Relaxed structures from a DFT study of BN adsorbed on Rh(211)

They can include metastable forms and reference structures, such as a clean host or a free molecule. Learned potentials proposed many of the starting structures, and made any amorphous part.

A slab (BNRh72), relaxed in rev-vdW-DF2 with the first 36 atoms held:
74
Lattice="10.4379 0 0 -2.0876 10.227 0 0 0 22.5" pbc="T T F"
Rh 9.394 0.852 6
Rh 7.307 2.557 6
Rh 5.219 4.261 6
Rh 3.131 5.966 6
Rh 1.044 7.67 6
Rh -1.044 9.375 6
Rh 3.479 0 6.778
Rh 1.392 1.704 6.778
Rh -0.696 3.409 6.778
Rh 7.654 5.114 6.778
Rh 5.567 6.818 6.778
Rh 3.479 8.523 6.778
Rh 5.915 0.852 7.556
Rh 3.827 2.557 7.556
Rh 1.74 4.261 7.556
Rh -0.348 5.966 7.556
Rh 8.002 7.67 7.556
Rh 5.915 9.375 7.556
Rh 0 0 8.334
Rh 8.35 1.704 8.334
Rh 6.263 3.409 8.334
Rh 4.175 5.114 8.334
Rh 2.088 6.818 8.334
Rh 0 8.523 8.334
Rh 2.436 0.852 9.112
Rh 0.348 2.557 9.112
Rh 8.698 4.261 9.112
Rh 6.611 5.966 9.112
Rh 4.523 7.67 9.112
Rh 2.436 9.375 9.112
Rh 6.959 0 9.89
Rh 4.871 1.704 9.89
Rh 2.783 3.409 9.89
Rh 0.696 5.114 9.89
Rh -1.392 6.818 9.89
Rh 6.959 8.523 9.89
Rh 7.305 2.527 10.625
Rh 5.211 4.251 10.635
Rh 3.103 5.958 10.625
Rh -1.049 9.368 10.645
Rh 9.386 0.833 10.655
Rh 1.027 7.658 10.655
Rh 1.376 1.684 11.4
Rh 9.723 3.381 11.401
Rh 7.632 5.093 11.415
Rh 5.551 6.792 11.415
Rh 3.456 8.498 11.401
Rh 1.375 10.208 11.4
Rh 5.9 0.863 12.202
Rh 3.823 2.552 12.174
Rh 1.753 4.248 12.202
Rh -0.354 5.968 12.181
Rh 8.001 7.668 12.174
Rh 5.919 9.37 12.181
Rh 8.347 1.693 13.02
Rh 6.31 3.388 12.983
Rh 4.146 5.156 12.983
Rh 2.077 6.812 13.02
Rh 0.002 0.001 13.051
Rh 0 8.525 13.051
Rh 2.416 0.828 13.688
Rh 0.345 2.545 13.694
Rh 8.719 4.25 13.709
Rh 4.508 7.688 13.709
Rh 2.424 9.369 13.694
Rh 6.566 5.91 13.835
Rh 0.662 5.068 14.42
Rh 9.002 6.766 14.413
Rh 6.917 8.469 14.413
Rh 4.834 10.185 14.42
Rh 4.915 1.699 14.499
Rh 2.769 3.45 14.499
B 5.304 4.365 14.597
N 4.55 3.442 15.358

A slab (BNRh72), relaxed in rev-vdW-DF2 with the first 36 atoms held:
74
Lattice="10.4379 0 0 -2.0876 10.227 0 0 0 22.5" pbc="T T F"
Rh 9.394 0.852 6
Rh 7.307 2.557 6
Rh 5.219 4.261 6
Rh 3.131 5.966 6
Rh 1.044 7.67 6
Rh -1.044 9.375 6
Rh 3.479 0 6.778
Rh 1.392 1.704 6.778
Rh -0.696 3.409 6.778
Rh 7.654 5.114 6.778
Rh 5.567 6.818 6.778
Rh 3.479 8.523 6.778
Rh 5.915 0.852 7.556
Rh 3.827 2.557 7.556
Rh 1.74 4.261 7.556
Rh -0.348 5.966 7.556
Rh 8.002 7.67 7.556
Rh 5.915 9.375 7.556
Rh 0 0 8.334
Rh 8.35 1.704 8.334
Rh 6.263 3.409 8.334
Rh 4.175 5.114 8.334
Rh 2.088 6.818 8.334
Rh 0 8.523 8.334
Rh 2.436 0.852 9.112
Rh 0.348 2.557 9.112
Rh 8.698 4.261 9.112
Rh 6.611 5.966 9.112
Rh 4.523 7.67 9.112
Rh 2.436 9.375 9.112
Rh 6.959 0 9.89
Rh 4.871 1.704 9.89
Rh 2.783 3.409 9.89
Rh 0.696 5.114 9.89
Rh -1.392 6.818 9.89
Rh 6.959 8.523 9.89
Rh 3.117 5.95 10.648
Rh 1.043 7.669 10.637
Rh -1.056 9.358 10.648
Rh 9.378 0.841 10.662
Rh 7.296 2.544 10.65
Rh 5.211 4.243 10.662
Rh 1.373 1.678 11.388
Rh 9.724 3.391 11.392
Rh 7.641 5.093 11.392
Rh 5.544 6.795 11.388
Rh 3.457 8.496 11.4
Rh 1.37 10.2 11.4
Rh 5.901 0.835 12.176
Rh 3.829 2.546 12.185
Rh 1.741 4.252 12.174
Rh -0.36 5.95 12.181
Rh 7.993 7.67 12.174
Rh 5.905 9.374 12.185
Rh 4.172 5.093 13.025
Rh 2.08 6.809 13.023
Rh -0.007 8.514 13.023
Rh 8.331 10.22 13.025
Rh 8.379 1.686 13.085
Rh 6.239 3.434 13.085
Rh 2.376 0.813 13.68
Rh 0.396 2.542 13.701
Rh 6.587 6.01 13.701
Rh 4.496 7.604 13.68
Rh 2.402 9.333 13.701
Rh 8.758 4.335 13.793
Rh 2.761 3.35 14.421
Rh 0.71 5.09 14.413
Rh 9.02 6.827 14.413
Rh 6.906 8.488 14.421
Rh 4.778 1.611 14.459
Rh 4.798 10.117 14.459
N 7.643 2.969 14.595
B 6.78 1.912 14.851
